Relaxed surfaces of Ta5C4 (I4/m)

Miller indices refer to the conventional cell with roughly a = 7.0 Å, c = 4.4 Å. A slab's termination, or an adsorbate's site, needn't be the most stable one. Unless it was free, the lattice is the bulk crystal's, which may come from another functional.

A (001) slab with F added as an adsorbate (16 C, 1 F and 20 Ta atoms), relaxed in RPBE with the first 18 atoms held:
37
Lattice="7.0256 0 0 0 7.0256 0 0 0 21.6747" pbc="T T F"
C 4.899 0.737 6.096
C 0.737 2.126 6.096
C 6.288 4.899 6.096
C 2.126 6.288 6.096
Ta 0 0 6.27
Ta 2.733 1.301 6.339
Ta 5.724 2.733 6.339
Ta 1.301 4.293 6.339
Ta 4.293 5.724 6.339
Ta 4.913 0.721 8.504
C 2.832 1.391 8.452
Ta 0.721 2.113 8.504
C 5.635 2.832 8.452
Ta 3.513 3.513 8.463
C 1.391 4.193 8.452
Ta 6.305 4.913 8.504
C 4.193 5.635 8.452
Ta 2.113 6.305 8.504
Ta 0 0 10.695
C 4.902 0.691 10.714
Ta 2.775 1.37 10.673
C 0.692 2.123 10.715
Ta 5.655 2.775 10.673
Ta 1.37 4.25 10.673
C 6.334 4.902 10.714
Ta 4.25 5.655 10.672
C 2.123 6.334 10.715
Ta 4.808 0.786 12.825
Ta 0.786 2.218 12.825
Ta 6.238 4.808 12.825
Ta 2.218 6.238 12.825
C 2.771 1.377 13.071
C 5.647 2.771 13.071
C 1.378 4.254 13.071
C 4.254 5.647 13.071
Ta 3.513 3.512 13.306
F 3.513 3.511 15.211

A (001) slab with F added as an adsorbate (16 C, 1 F and 20 Ta atoms), relaxed in RPBE with the first 18 atoms held:
37
Lattice="7.0256 0 0 0 7.0256 0 0 0 21.6747" pbc="T T F"
C 4.899 0.737 6.096
C 0.737 2.126 6.096
C 6.288 4.899 6.096
C 2.126 6.288 6.096
Ta 0 0 6.27
Ta 2.733 1.301 6.339
Ta 5.724 2.733 6.339
Ta 1.301 4.293 6.339
Ta 4.293 5.724 6.339
Ta 4.913 0.721 8.504
C 2.832 1.391 8.452
Ta 0.721 2.113 8.504
C 5.635 2.832 8.452
Ta 3.513 3.513 8.463
C 1.391 4.193 8.452
Ta 6.305 4.913 8.504
C 4.193 5.635 8.452
Ta 2.113 6.305 8.504
C 4.907 0.673 10.714
Ta 2.783 1.361 10.67
C 0.689 2.124 10.714
Ta 5.631 2.79 10.668
Ta 1.418 4.252 10.678
C 6.348 4.904 10.722
Ta 4.22 5.625 10.678
Ta 0.023 7.012 10.747
C 2.119 6.334 10.757
Ta 4.81 0.781 12.819
Ta 0.784 2.218 12.811
Ta 6.231 4.792 12.828
Ta 3.516 3.52 12.882
C 2.797 1.423 13.015
C 1.382 4.216 13.047
C 5.638 2.765 13.074
C 4.253 5.64 13.099
Ta 2.198 6.244 13.072
F 1.754 6.468 14.946

A (001) slab (16 C and 20 Ta atoms), relaxed in RPBE with the first 18 atoms held:
36
Lattice="7.0256 0 0 0 7.0256 0 0 0 21.6747" pbc="T T F"
C 4.899 0.737 6.096
C 0.737 2.126 6.096
C 6.288 4.899 6.096
C 2.126 6.288 6.096
Ta 0 0 6.27
Ta 2.733 1.301 6.339
Ta 5.724 2.733 6.339
Ta 1.301 4.293 6.339
Ta 4.293 5.724 6.339
Ta 4.913 0.721 8.504
C 2.832 1.391 8.452
Ta 0.721 2.113 8.504
C 5.635 2.832 8.452
Ta 3.513 3.513 8.463
C 1.391 4.193 8.452
Ta 6.305 4.913 8.504
C 4.193 5.635 8.452
Ta 2.113 6.305 8.504
Ta 0 0 10.703
C 4.903 0.68 10.723
Ta 2.79 1.4 10.673
C 0.68 2.122 10.724
Ta 5.626 2.79 10.672
Ta 1.4 4.235 10.672
C 6.345 4.903 10.723
Ta 4.235 5.626 10.672
C 2.123 6.345 10.724
Ta 4.814 0.78 12.836
Ta 0.78 2.212 12.837
Ta 6.245 4.814 12.836
Ta 2.212 6.245 12.837
Ta 3.513 3.512 12.915
C 2.777 1.387 13.08
C 5.638 2.777 13.08
C 1.387 4.248 13.08
C 4.248 5.638 13.08
